Relaxed surfaces of ScAsPt (F-43m)

Miller indices refer to the conventional cell with roughly a = 6.1 Å. A slab's termination, or an adsorbate's site, needn't be the most stable one. Unless it was free, the lattice is the bulk crystal's, which may come from another functional.

A (100) slab (10 As, 10 Pt and 10 Sc atoms), relaxed in r2SCAN:
30
Lattice="6.1312 0 0 0 6.1312 0 0 0 30.228" pbc="T T F"
Pt 1.533 4.598 8.064
As 3.142 0.076 8.95
As 6.055 2.989 8.95
Sc 5.962 0.169 9.023
Sc 3.235 2.897 9.023
Pt 1.533 1.533 10.554
Pt 4.598 4.598 10.556
Sc 0.005 3.069 12.045
Sc 3.061 6.127 12.045
As 6.126 0.005 12.054
As 3.071 3.061 12.054
Pt 4.598 1.533 13.578
Pt 1.533 4.598 13.583
Sc 0 0 15.114
As 3.066 0 15.114
Sc 3.066 3.066 15.114
As 6.13 3.066 15.114
Pt 1.533 1.533 16.645
Pt 4.598 4.598 16.65
Sc 3.061 0.004 18.183
Sc 0.005 3.062 18.183
As 3.071 3.071 18.174
As 6.126 6.126 18.174
Pt 4.598 1.533 19.672
Pt 1.533 4.598 19.674
Sc 3.235 3.234 21.205
Sc 5.962 5.962 21.205
As 6.055 3.142 21.278
As 3.142 6.055 21.278
Pt 1.533 1.533 22.164

A (100) slab (5 As, 5 Pt and 5 Sc atoms), relaxed in r2SCAN with the first 6 atoms held:
15
Lattice="4.3354 0 0 0 4.3354 0 0 0 28.6952" pbc="T T F"
Pt 2.168 0 12.048
Sc 0 0 13.581
As 2.168 2.168 13.581
Pt 0 2.168 15.114
As 0 0 16.647
Sc 2.168 2.168 16.647
As 2.168 2.168 7.426
Sc 0 0 7.499
Pt 0 2.168 9.015
As 0 0 10.529
Sc 2.168 2.168 10.51
Pt 2.168 0 18.14
Sc 0 0 19.644
As 2.168 2.168 19.84
Pt 0 2.168 20.968

A (111) slab (4 As, 4 Pt and 4 Sc atoms), relaxed in r2SCAN with the first 6 atoms held:
12
Lattice="4.3354 0 0 -2.1677 3.7546 0 0 0 27.2895" pbc="T T F"
As 2.168 1.252 10.99
Pt 0 0 11.875
Sc 0 2.503 12.76
As 0 0 14.53
Pt 0 2.503 15.415
Sc 2.168 1.252 16.3
As 0 2.503 7.713
Pt 2.168 1.252 8.354
Sc 0 0 9.193
As 0 2.503 18.072
Pt 2.168 1.252 18.975
Sc 0 0 19.767

A (110) slab (7 As, 7 Pt and 7 Sc atoms), relaxed in r2SCAN:
21
Lattice="4.3354 0 0 0 6.1312 0 0 0 27.9062" pbc="T T F"
As 0 3.108 7.375
Sc 0 6.091 7.483
Pt 2.168 1.509 7.617
Sc 2.168 3.074 9.597
As 2.168 6.094 9.597
Pt 0 4.641 9.655
Sc 0 0.017 11.797
Pt 2.168 1.531 11.784
As 0 3.065 11.785
Sc 2.168 3.059 13.953
Pt 0 4.599 13.953
As 2.168 6.123 13.953
Sc 0 0.017 16.11
Pt 2.168 1.531 16.122
As 0 3.065 16.121
Sc 2.168 3.074 18.309
Pt 0 4.641 18.252
As 2.168 6.094 18.309
Pt 2.168 1.509 20.289
Sc 0 6.091 20.423
As 0 3.108 20.531

A (331) slab (10 As, 10 Pt and 10 Sc atoms), relaxed in r2SCAN with the first 12 atoms held:
30
Lattice="4.3354 0 0 2.1677 9.4488 0 0 0 28.2626" pbc="T T F"
As 4.335 3.978 11.67
Pt 2.168 2.487 12.021
Sc 4.335 0.995 12.373
As 2.168 7.46 13.076
Pt 4.335 5.968 13.428
Sc 2.168 4.476 13.78
As 2.168 1.492 14.483
Pt 0 0 14.835
Sc 4.335 7.957 15.186
As 4.335 4.973 15.89
Pt 2.168 3.481 16.241
Sc 4.335 1.989 16.593
As 4.335 2.715 7.614
Pt 2.168 1.487 8.037
Sc 2.168 9.296 8.211
As 2.168 6.513 8.777
Pt 4.335 4.999 9.128
Sc 2.168 3.602 9.548
As 2.168 0.443 10.311
Pt 2.168 8.446 10.659
Sc 4.335 6.896 10.904
As 2.168 8.479 17.331
Pt 4.335 7.027 17.614
Sc 2.168 5.527 17.94
As 2.168 2.434 18.731
Pt 4.335 0.962 19.108
Sc 4.335 8.848 19.533
Pt 2.168 4.52 20.236
As 4.335 6.053 20.173
Sc 4.335 3.118 20.584
